Relaxed structures: Cmcm CrB(111) on P63/mmc V2AlC(0001)

3 cells of CrB(111) on 7 of V2AlC(0001), with [11-2] along [1-100]; the film is strained by +3.1% and −1.7% in the plane and +0.1% along its normal. The learned potential PET-MAD placed the film on the substrate, for up to three pairs of terminations. DFT then relaxed up to 6 Å on each side of the interface, with the rest of the substrate held and the rest of the film rigid, and the same atoms of each slab alone.

The interface (14 Al, 36 B, 14 C, 36 Cr and 28 V atoms), relaxed in r2SCAN+rVV10:
128
Lattice="0 4.9878 0 -10.0791 -2.4939 0 0 0 38.4" pbc="T T F"
Al -10.078 -0.827 7.541
Al -7.198 -0.827 7.541
Al -4.318 -0.827 7.541
Al -8.638 1.667 7.541
Al -5.758 1.667 7.541
Al -2.878 1.667 7.541
Al -1.438 4.161 7.541
V -8.639 -1.661 9.745
V -7.199 0.833 9.745
V -4.319 0.833 9.745
V -1.439 0.833 9.745
V -5.759 3.327 9.745
V -2.879 3.327 9.745
V 0.001 3.327 9.745
C -8.639 0.004 10.869
C -5.759 0.003 10.869
C -2.88 0.004 10.869
C 0 0.004 10.869
C -7.199 2.497 10.869
C -4.319 2.497 10.869
C -1.44 2.497 10.869
V -7.199 -0.829 12.001
V -4.319 -0.829 12.001
V -8.639 1.665 12.001
V -5.759 1.665 12.001
V -2.879 1.665 12.001
V 0 1.665 12.001
V -1.44 4.159 12.001
Al -8.639 -1.663 14.149
Al -7.199 0.831 14.149
Al -4.32 0.831 14.149
Al -1.44 0.831 14.149
Al -5.76 3.325 14.149
Al -2.88 3.325 14.149
Al 0 3.325 14.149
V -10.06 -0.818 16.279
V -7.187 -0.845 16.322
V -4.34 -0.821 16.3
V -8.642 1.673 16.32
V -5.753 1.666 16.342
V -2.901 1.664 16.278
V -1.413 4.16 16.276
C -8.671 0.012 17.413
C -2.876 0.02 17.367
C -10.075 2.492 17.414
C -4.317 2.491 17.441
C -1.429 2.495 17.36
C -5.736 -0.003 17.455
C -7.203 2.497 17.468
V -2.862 3.336 18.447
V -7.234 0.796 18.493
V -1.421 0.833 18.473
V -8.688 -1.625 18.577
V -5.714 3.337 18.623
V -4.239 0.783 18.667
V -0.07 3.274 18.677
B -3.895 -0.958 20.203
B -0.302 1.53 20.204
B -7.083 1.568 20.406
Cr -2.445 2.3 20.549
Cr -9.146 2.286 20.613
Cr -5.85 -0.11 20.659
Cr -1.789 -0.152 20.814
Cr -8.465 -0.08 20.922
Cr -5.131 2.381 20.94
B -7.18 3.201 20.866
B -3.846 0.651 20.951
B -0.453 3.115 20.953
B -8.415 -1.765 22.296
B -5.047 0.721 22.328
B -1.702 3.198 22.275
Cr -0.4 1.476 22.417
Cr -3.77 3.978 22.415
Cr -7.133 1.524 22.483
Cr -9.828 1.515 22.848
Cr -6.453 -0.963 22.856
Cr -3.087 1.518 22.851
B -8.501 -0.182 23.022
B -1.782 -0.187 22.994
B -5.134 2.319 23.034
B -9.783 -0.146 24.262
B -3.057 -0.145 24.257
B -6.411 2.359 24.285
Cr -8.458 -1.85 24.424
Cr -5.1 0.646 24.433
Cr -1.741 3.137 24.416
Cr -7.801 0.68 24.846
Cr -1.082 0.68 24.846
Cr -4.441 3.174 24.846
B -6.488 -1.034 25.002
B -9.848 1.46 25.002
B -3.129 1.46 25.002
B -7.77 -0.984 26.254
B -4.411 1.51 26.254
B -1.051 4.004 26.254
Cr -9.819 -0.204 26.413
Cr -3.099 -0.204 26.413
Cr -6.459 2.29 26.413
Cr -5.784 -0.164 26.813
Cr -9.144 2.33 26.813
Cr -2.425 2.33 26.813
B -7.836 0.614 26.97
B -1.117 0.614 26.97
B -4.476 3.108 26.97
B -9.107 0.673 28.225
B -2.387 0.673 28.225
B -5.747 3.167 28.225
Cr -7.809 -1.043 28.432
Cr -4.45 1.451 28.432
Cr -1.09 3.945 28.432
Cr -7.112 1.485 28.748
Cr -0.392 1.484 28.748
Cr -3.752 3.978 28.748
B -5.842 -0.228 28.935
B -9.202 2.266 28.935
B -2.483 2.266 28.935
Cr -9.117 0.601 30.301
Cr -2.397 0.601 30.301
Cr -5.757 3.095 30.301
B -7.043 -0.136 30.42
B -3.683 2.358 30.42
B -0.324 4.852 30.42
Cr -8.417 -1.839 30.583
Cr -5.057 0.655 30.583
Cr -1.697 3.149 30.583
B -7.098 1.516 30.894
B -0.379 1.516 30.894
B -3.739 4.009 30.894

The strained slab of Cmcm CrB(111) alone (36 B and 36 Cr atoms), relaxed in r2SCAN+rVV10:
72
Lattice="0 4.9878 0 -10.0791 -2.4939 0 0 0 24" pbc="T T F"
B -7.156 1.471 6.708
B -0.436 1.471 6.708
B -3.796 3.965 6.708
Cr -5.838 -0.177 7.042
Cr -9.198 2.317 7.042
Cr -2.479 2.317 7.042
B -3.858 0.629 7.159
B -7.217 3.123 7.159
B -0.498 3.123 7.159
Cr -8.524 -0.115 7.305
Cr -1.805 -0.115 7.305
Cr -5.164 2.379 7.305
B -8.411 -1.769 8.666
B -5.052 0.725 8.666
B -1.692 3.219 8.666
Cr -7.144 1.505 8.872
Cr -0.424 1.505 8.872
Cr -3.784 3.999 8.872
Cr -6.441 -0.961 9.175
Cr -9.8 1.533 9.175
Cr -3.081 1.533 9.175
B -8.495 -0.175 9.389
B -1.776 -0.175 9.389
B -5.136 2.319 9.389
B -9.767 -0.123 10.648
B -3.048 -0.123 10.648
B -6.407 2.371 10.648
Cr -8.45 -1.833 10.797
Cr -5.091 0.661 10.797
Cr -1.731 3.155 10.797
Cr -7.793 0.698 11.22
Cr -1.074 0.698 11.22
Cr -4.433 3.192 11.22
B -6.48 -1.016 11.376
B -9.84 1.478 11.376
B -3.12 1.478 11.376
B -7.762 -0.966 12.628
B -4.402 1.528 12.628
B -1.043 4.022 12.628
Cr -9.811 -0.185 12.787
Cr -3.091 -0.185 12.787
Cr -6.451 2.309 12.787
Cr -5.776 -0.146 13.187
Cr -9.136 2.348 13.187
Cr -2.417 2.348 13.187
B -7.828 0.633 13.345
B -1.109 0.633 13.345
B -4.468 3.127 13.345
B -9.098 0.691 14.6
B -2.379 0.691 14.6
B -5.739 3.185 14.6
Cr -7.801 -1.025 14.807
Cr -4.442 1.469 14.807
Cr -1.082 3.963 14.807
Cr -7.104 1.503 15.122
Cr -0.384 1.503 15.122
Cr -3.744 3.997 15.122
B -5.834 -0.209 15.31
B -9.194 2.285 15.31
B -2.474 2.285 15.31
Cr -9.108 0.619 16.676
Cr -2.389 0.619 16.676
Cr -5.749 3.113 16.676
B -7.035 -0.118 16.794
B -3.675 2.376 16.794
B -0.316 4.87 16.794
Cr -8.409 -1.821 16.958
Cr -5.049 0.673 16.958
Cr -1.689 3.167 16.958
B -7.09 1.534 17.268
B -0.371 1.534 17.268
B -3.731 4.028 17.268
